Relaxed surfaces of Ru4TiScAlSi (P4/mmm)

Miller indices refer to the conventional cell with roughly a = 4.3 Å, c = 6.1 Å. A slab's termination, or an adsorbate's site, needn't be the most stable one. Unless it was free, the lattice is the bulk crystal's, which may come from another functional.

A (001) slab (3 Al, 12 Ru, 3 Sc, 3 Si and 3 Ti atoms), relaxed in r2SCAN with the first 12 atoms held:
24
Lattice="4.2883 0 0 0 4.2883 0 0 0 31.5768" pbc="T T F"
Ru 2.144 0 11.991
Ru 0 2.144 11.991
Si 0 0 13.518
Sc 2.144 2.144 13.518
Ru 2.144 0 15.045
Ru 0 2.144 15.045
Ti 0 0 16.552
Al 2.144 2.144 16.552
Ru 2.144 0 18.059
Ru 0 2.144 18.059
Si 0 0 19.586
Sc 2.144 2.144 19.586
Sc 2.144 2.144 7.376
Si 0 0 7.812
Ru 2.144 0 8.923
Ru 0 2.144 8.923
Al 2.144 2.144 10.475
Ti 0 0 10.591
Ru 2.144 0 21.108
Ru 0 2.144 21.108
Al 2.144 2.144 22.608
Ti 0 0 22.659
Ru 2.144 0 23.993
Ru 0 2.144 23.993

A (100) slab (3 Al, 12 Ru, 3 Sc, 3 Si and 3 Ti atoms), relaxed in r2SCAN with the first 8 atoms held:
24
Lattice="4.2883 0 0 0 6.068 0 0 0 25.6207" pbc="T T F"
Ti 0 0 11.738
Ru 2.144 1.507 11.738
Si 0 3.034 11.738
Ru 2.144 4.561 11.738
Al 2.144 0 13.882
Ru 0 1.507 13.882
Sc 2.144 3.034 13.882
Ru 0 4.561 13.882
Ru 2.144 1.587 7.45
Ru 2.144 4.481 7.45
Ti 0 0 7.516
Si 0 3.034 7.575
Al 2.144 0 9.571
Ru 0 1.48 9.575
Sc 2.144 3.034 9.61
Ru 0 4.588 9.575
Ti 0 0 15.971
Si 0 3.034 16.019
Ru 2.144 1.552 16.052
Ru 2.144 4.516 16.052
Ru 0 1.427 18.002
Ru 0 4.641 18.002
Al 2.144 0 18.125
Sc 2.144 3.034 18.354

A (112) slab (5 Al, 20 Ru, 5 Sc, 5 Si and 5 Ti atoms), relaxed in r2SCAN:
40
Lattice="6.0645 0 0 0 8.579 0 0 0 23.4935" pbc="T T F"
Sc 3.032 2.175 7.303
Ru 1.476 0.004 7.531
Ru 4.589 0.004 7.531
Ru 1.387 4.298 7.526
Ru 4.678 4.298 7.526
Al 0 6.467 7.465
Si 0 2.132 7.636
Ti 3.032 6.438 7.563
Si 3.032 0.032 9.585
Ru 1.556 2.151 9.594
Ru 4.508 2.151 9.594
Ti 0 4.29 9.628
Al 3.032 4.271 9.575
Ru 1.531 6.422 9.588
Ru 4.533 6.422 9.588
Sc 0 8.577 9.638
Al 0 2.148 11.747
Ti 3.032 2.148 11.747
Ru 1.523 4.285 11.735
Ru 4.542 4.285 11.735
Si 0 6.438 11.747
Sc 3.032 6.438 11.747
Ru 1.523 0.012 11.759
Ru 4.542 0.012 11.759
Ti 0 0.007 13.866
Al 3.032 0.026 13.919
Ru 1.556 2.145 13.9
Ru 4.508 2.145 13.9
Sc 0 4.299 13.855
Si 3.032 4.265 13.909
Ru 1.531 6.454 13.905
Ru 4.533 6.454 13.905
Si 0 2.165 15.858
Ti 3.032 6.438 15.93
Ru 1.387 -0.001 15.968
Ru 4.678 -0.001 15.968
Ru 1.476 4.293 15.963
Ru 4.589 4.293 15.963
Al 0 6.409 16.028
Sc 3.032 2.121 16.19

A (113) slab (14 Al, 56 Ru, 14 Sc, 14 Si and 14 Ti atoms), relaxed in r2SCAN:
112
Lattice="6.0645 0 0 0 21.8699 0 0 0 26.6787" pbc="T T F"
Sc 0 21.129 7.403
Si 3.032 21.321 7.732
Ru 1.566 1.328 7.931
Ru 4.498 1.328 7.931
Ru 1.493 12.153 8.134
Ru 4.572 12.153 8.134
Al 3.032 3.413 8.28
Ti 0 3.476 8.421
Al 0 14.217 8.374
Ti 3.032 14.19 8.449
Ru 1.567 5.495 8.789
Ru 4.497 5.495 8.789
Ru 1.441 16.333 8.786
Ru 4.624 16.333 8.786
Sc 3.032 18.422 8.888
Sc 0 7.691 8.975
Si 3.032 7.602 9.308
Si 0 18.486 9.298
Ru 1.66 9.739 9.547
Ru 4.404 9.739 9.547
Ru 1.492 20.578 9.457
Ru 4.572 20.578 9.457
Al 0 0.837 9.93
Ti 3.032 0.916 10.009
Ti 0 11.792 10.06
Al 3.032 11.82 10.107
Ru 1.504 2.977 10.377
Ru 4.561 2.977 10.377
Ru 1.527 13.884 10.457
Ru 4.537 13.884 10.457
Si 0 5.123 10.813
Si 3.032 16.019 10.821
Sc 3.032 5.067 10.857
Sc 0 15.969 10.887
Ru 1.479 7.186 11.212
Ru 4.586 7.186 11.212
Ru 1.554 18.088 11.189
Ru 4.51 18.088 11.189
Al 0 9.264 11.607
Ti 0 20.168 11.646
Al 3.032 20.17 11.581
Ti 3.032 9.253 11.672
Ru 1.512 0.416 12.011
Ru 4.553 0.416 12.011
Ru 1.509 11.354 12.122
Ru 4.555 11.354 12.122
Sc 0 2.543 12.468
Si 3.032 2.547 12.51
Si 0 13.482 12.587
Sc 3.032 13.479 12.569
Ru 1.512 4.649 12.939
Ru 4.552 4.649 12.939
Ru 1.52 15.579 12.979
Ru 4.544 15.579 12.979
Ti 0 6.735 13.339
Al 3.032 6.735 13.339
Al 0 17.67 13.339
Ti 3.032 17.67 13.339
Ru 1.512 8.82 13.739
Ru 4.552 8.82 13.739
Ru 1.52 19.76 13.7
Ru 4.544 19.76 13.7
Si 0 21.857 14.092
Sc 3.032 21.86 14.109
Sc 0 10.926 14.211
Si 3.032 10.923 14.169
Ru 1.509 2.115 14.557
Ru 4.555 2.115 14.557
Ru 1.512 13.053 14.668
Ru 4.553 13.053 14.668
Ti 3.032 4.217 15.007
Ti 0 15.171 15.033
Al 0 4.205 15.071
Al 3.032 15.169 15.098
Ru 1.479 6.283 15.467
Ru 4.586 6.283 15.467
Ru 1.554 17.252 15.49
Ru 4.51 17.252 15.49
Sc 3.032 8.402 15.821
Sc 0 19.37 15.791
Si 0 8.346 15.865
Si 3.032 19.32 15.857
Ru 1.527 21.455 16.222
Ru 4.537 21.455 16.222
Ru 1.504 10.492 16.301
Ru 4.561 10.492 16.301
Al 3.032 1.649 16.571
Ti 0 1.677 16.619
Al 0 12.632 16.749
Ti 3.032 12.553 16.67
Ru 1.66 3.73 17.132
Ru 4.404 3.73 17.132
Ru 1.492 14.761 17.222
Ru 4.572 14.761 17.222
Si 3.032 5.867 17.371
Si 0 16.853 17.38
Sc 0 5.778 17.704
Sc 3.032 16.917 17.791
Ru 1.567 7.974 17.89
Ru 4.497 7.974 17.89
Ru 1.441 19.006 17.893
Ru 4.624 19.006 17.893
Ti 3.032 21.149 18.229
Ti 0 9.993 18.257
Al 0 21.122 18.305
Al 3.032 10.056 18.399
Ru 1.493 1.316 18.544
Ru 4.572 1.316 18.544
Ru 1.566 12.141 18.748
Ru 4.498 12.141 18.748
Si 3.032 14.019 18.947
Sc 0 14.21 19.276

A (111) slab (8 Al, 32 Ru, 8 Sc, 8 Si and 8 Ti atoms), relaxed in r2SCAN:
64
Lattice="6.0645 0 0 0 13.567 0 0 0 25.7498" pbc="T T F"
Al 3.032 13.446 7.567
Ti 0 13.381 7.656
Ru 1.607 11.527 8.221
Ru 4.458 11.527 8.221
Ru 1.334 4.887 8.382
Ru 4.731 4.887 8.382
Sc 3.032 2.861 8.566
Sc 0 9.362 8.672
Si 0 2.8 9.001
Si 3.032 9.5 8.972
Ru 1.511 0.724 9.394
Ru 4.554 0.724 9.394
Ru 1.621 7.398 9.445
Ru 4.443 7.398 9.445
Al 3.032 5.378 10.242
Al 0 12.179 10.178
Ti 3.032 12.203 10.2
Ti 0 5.458 10.31
Ru 1.555 3.378 10.834
Ru 4.51 3.378 10.834
Ru 1.478 10.15 10.825
Ru 4.586 10.15 10.825
Si 0 8.139 11.44
Sc 0 1.353 11.523
Si 3.032 1.377 11.536
Sc 3.032 8.129 11.513
Ru 1.524 6.103 12.233
Ru 4.541 6.103 12.233
Ru 1.52 12.882 12.178
Ru 4.545 12.882 12.178
Al 0 4.064 12.897
Ti 3.032 4.068 12.894
Ti 0 10.861 12.856
Al 3.032 10.865 12.853
Ru 1.509 8.826 13.517
Ru 4.556 8.826 13.517
Ru 1.513 2.047 13.572
Ru 4.552 2.047 13.572
Sc 3.032 0.008 14.227
Sc 0 6.8 14.237
Si 0 13.551 14.214
Si 3.032 6.79 14.31
Ru 1.554 4.778 14.925
Ru 4.51 4.778 14.925
Ru 1.478 11.551 14.915
Ru 4.587 11.551 14.915
Ti 3.032 9.471 15.44
Ti 0 2.726 15.55
Al 0 9.551 15.508
Al 3.032 2.75 15.572
Ru 1.411 7.531 16.305
Ru 4.654 7.531 16.305
Ru 1.521 0.638 16.356
Ru 4.543 0.638 16.356
Si 3.032 12.129 16.749
Si 0 5.429 16.777
Sc 3.032 5.567 17.077
Sc 0 12.068 17.184
Ru 1.698 10.042 17.368
Ru 4.366 10.042 17.368
Ru 1.426 3.401 17.529
Ru 4.639 3.401 17.529
Ti 3.032 1.547 18.094
Al 0 1.483 18.183

A (210) slab (6 Al, 24 Ru, 6 Sc, 6 Si and 6 Ti atoms), relaxed in r2SCAN with the first 16 atoms held:
48
Lattice="6.068 0 0 0 9.5889 0 0 0 25.4477" pbc="T T F"
Ru 1.507 0 11.286
Ru 4.561 0 11.286
Al 0 4.794 11.286
Sc 3.034 4.794 11.286
Ru 1.507 2.877 12.244
Ru 4.561 2.877 12.244
Ti 0 7.671 12.244
Si 3.034 7.671 12.244
Al 0 0.959 13.203
Sc 3.034 0.959 13.203
Ru 1.507 5.753 13.203
Ru 4.561 5.753 13.203
Ti 0 3.836 14.162
Si 3.034 3.836 14.162
Ru 1.507 8.63 14.162
Ru 4.561 8.63 14.162
Sc 3.034 2.715 7.454
Al 0 2.811 7.627
Ru 1.53 7.537 7.618
Ru 4.538 7.537 7.618
Ru 1.407 0.928 8.441
Ru 4.661 0.928 8.441
Ti 0 5.853 8.394
Si 3.034 5.824 8.579
Ru 1.537 3.85 9.275
Ru 4.531 3.85 9.275
Al 0 8.573 9.424
Sc 3.034 8.662 9.371
Si 3.034 1.92 10.282
Ti 0 1.923 10.35
Ru 1.498 6.698 10.354
Ru 4.57 6.698 10.354
Al 0 6.722 15.11
Sc 3.034 6.706 15.077
Ru 1.532 1.967 15.154
Ru 4.536 1.967 15.154
Si 3.034 0.077 15.946
Ti 0 0.031 15.989
Ru 1.49 4.781 16.182
Ru 4.578 4.781 16.182
Al 0 2.781 17.017
Ru 1.588 7.717 17.061
Ru 4.48 7.717 17.061
Sc 3.034 2.828 17.254
Si 3.034 5.905 17.707
Ru 1.515 0.683 17.758
Ru 4.553 0.683 17.758
Ti 0 5.959 17.82

A (103) slab (12 Al, 48 Ru, 12 Sc, 12 Si and 12 Ti atoms), relaxed in r2SCAN:
96
Lattice="8.5765 0 0 0 14.2241 0 0 0 25.8763" pbc="T T F"
Sc 2.099 7.102 7.557
Ti 8.573 0.03 7.676
Ru 2.146 9.794 8.024
Ru 4.293 1.038 8.114
Ru 6.423 9.377 8.127
Ru 8.57 2.574 8.184
Al 6.453 12.1 8.403
Al 2.164 12.26 8.379
Si 8.56 5.178 8.624
Si 4.294 5.437 8.731
Ru 6.507 0.521 8.823
Ru 2.075 0.566 8.837
Ru 8.463 7.724 8.855
Ru 4.363 7.834 8.87
Sc 2.268 3.267 9.046
Sc 6.304 3.28 9.051
Ti 0.046 10.321 9.274
Ti 4.251 10.421 9.286
Ru 6.442 5.922 9.648
Ru 0.004 12.875 9.649
Ru 4.306 13.046 9.552
Ru 2.139 5.849 9.739
Al 2.136 8.425 10.175
Si 8.574 1.355 10.304
Al 6.43 8.414 10.33
Si 4.294 1.427 10.424
Ru 2.158 11.019 10.638
Ru 6.423 10.983 10.64
Ru 0.01 3.876 10.661
Ru 4.284 3.933 10.658
Ti 0.005 6.474 11.149
Sc 2.139 13.576 11.131
Sc 6.446 13.55 11.121
Ti 4.29 6.53 11.183
Ru 2.147 1.981 11.532
Ru 6.438 1.979 11.514
Ru 0.017 9.08 11.525
Ru 4.27 9.091 11.536
Al 2.133 4.514 12.038
Al 6.448 4.529 11.984
Si 4.302 11.642 12.032
Si 8.567 11.623 12.06
Ru 0.002 0.004 12.493
Ru 4.291 0.008 12.478
Ru 2.134 7.113 12.456
Ru 6.445 7.103 12.477
Ti 0.004 2.584 12.921
Sc 2.143 9.704 12.93
Sc 6.432 9.697 12.947
Ti 4.292 2.593 12.955
Ru 0.003 5.17 13.398
Ru 4.29 5.174 13.383
Ru 2.157 12.299 13.399
Ru 6.422 12.289 13.42
Al 6.421 0.663 13.838
Si 0.014 7.759 13.844
Si 4.278 7.778 13.817
Al 2.16 0.648 13.892
Ru 6.435 3.196 14.344
Ru 8.558 10.31 14.34
Ru 2.149 3.198 14.362
Ru 4.305 10.321 14.352
Sc 6.428 5.826 14.745
Ti 0.001 12.872 14.694
Ti 4.293 12.928 14.727
Sc 2.157 5.851 14.755
Ru 8.572 1.244 15.219
Ru 4.298 1.301 15.216
Ru 2.134 8.418 15.237
Ru 6.446 8.382 15.238
Si 0.005 3.75 15.452
Al 2.142 10.987 15.546
Si 4.286 3.823 15.572
Al 6.425 10.976 15.702
Ru 6.427 13.552 16.138
Ru 4.292 6.526 16.228
Ru 2.154 13.479 16.228
Ru 0.018 6.356 16.324
Ti 8.539 8.98 16.59
Ti 4.334 9.08 16.602
Sc 2.015 1.897 16.826
Sc 6.556 1.911 16.83
Ru 6.363 4.611 17.039
Ru 0.075 11.568 17.006
Ru 4.174 11.678 17.022
Ru 2.218 4.657 17.054
Si 0.006 13.964 17.146
Si 4.272 -0.001 17.252
Al 6.452 7.141 17.497
Al 2.165 7.301 17.473
Ru 4.281 2.603 17.692
Ru 2.135 10.025 17.75
Ru 0.004 4.14 17.763
Ru 6.435 9.607 17.853
Ti 4.285 5.147 18.2
Sc 6.387 12.299 18.32

A (100) slab (12 Al, 48 Ru, 12 Sc, 12 Si and 12 Ti atoms), relaxed in r2SCAN:
96
Lattice="6.068 0 0 0 17.1531 0 0 0 27.7648" pbc="T T F"
Sc 3.034 15.028 7.339
Sc 3.034 10.857 7.376
Al 0 15.204 7.547
Al 0 10.877 7.556
Ru 1.431 12.927 7.613
Ru 4.637 12.927 7.613
Ru 1.698 0.229 7.848
Ru 4.37 0.229 7.848
Ru 1.668 2.158 9.509
Ru 4.4 2.158 9.509
Ru 1.535 10.602 9.498
Ru 4.533 10.602 9.498
Ti 0 4.246 9.64
Ru 1.586 6.39 9.598
Ru 4.482 6.39 9.598
Ti 0 8.458 9.608
Ti 0 12.869 9.637
Si 3.034 12.857 9.588
Ru 1.534 15.041 9.592
Ru 4.534 15.041 9.592
Si 3.034 4.294 9.729
Si 3.034 8.528 9.71
Ti 0 17.136 9.681
Si 3.034 17.048 9.803
Al 0 2.142 11.714
Ru 1.473 4.272 11.727
Ru 4.595 4.272 11.727
Al 0 6.4 11.716
Ru 1.482 8.535 11.699
Ru 4.586 8.535 11.699
Al 0 10.688 11.706
Sc 3.034 10.684 11.715
Ru 1.5 12.836 11.703
Ru 4.568 12.836 11.703
Al 0 14.99 11.744
Ru 1.493 0.007 11.773
Ru 4.575 0.007 11.773
Sc 3.034 2.155 11.778
Sc 3.034 6.399 11.775
Sc 3.034 14.976 11.767
Si 3.034 12.829 13.846
Ru 1.499 2.123 13.902
Ru 4.569 2.123 13.902
Ti 0 4.259 13.909
Si 3.034 4.253 13.919
Ru 1.493 6.41 13.885
Ru 4.575 6.41 13.885
Ti 0 8.556 13.851
Si 3.034 8.562 13.872
Ru 1.499 10.7 13.863
Ru 4.569 10.7 13.863
Ti 0 12.835 13.856
Ru 1.493 14.986 13.88
Ru 4.575 14.986 13.88
Ti 0 17.133 13.914
Si 3.034 17.138 13.893
Al 0 6.413 16.021
Sc 3.034 6.4 15.998
Ru 1.493 8.583 15.992
Ru 4.575 8.583 15.992
Sc 3.034 10.731 15.987
Ru 1.473 12.849 16.038
Ru 4.595 12.849 16.038
Al 0 14.977 16.049
Sc 3.034 14.975 15.989
Al 0 2.111 16.059
Sc 3.034 2.107 16.05
Ru 1.5 4.26 16.062
Ru 4.568 4.26 16.062
Al 0 10.718 16.051
Ru 1.482 17.112 16.065
Ru 4.586 17.112 16.065
Si 3.034 8.471 17.961
Si 3.034 12.87 18.036
Ti 0 4.292 18.128
Ti 0 8.56 18.084
Ti 0 12.823 18.125
Si 3.034 17.104 18.055
Si 3.034 4.28 18.177
Ru 1.534 6.465 18.172
Ru 4.534 6.465 18.172
Ru 1.586 14.966 18.167
Ru 4.482 14.966 18.167
Ti 0 17.035 18.156
Ru 1.535 2.025 18.267
Ru 4.533 2.025 18.267
Ru 1.668 10.735 18.256
Ru 4.4 10.735 18.256
Ru 1.698 8.806 19.916
Ru 4.37 8.806 19.916
Al 0 2.301 20.209
Ru 1.431 4.35 20.152
Ru 4.637 4.35 20.152
Al 0 6.628 20.218
Sc 3.034 2.281 20.389
Sc 3.034 6.451 20.426
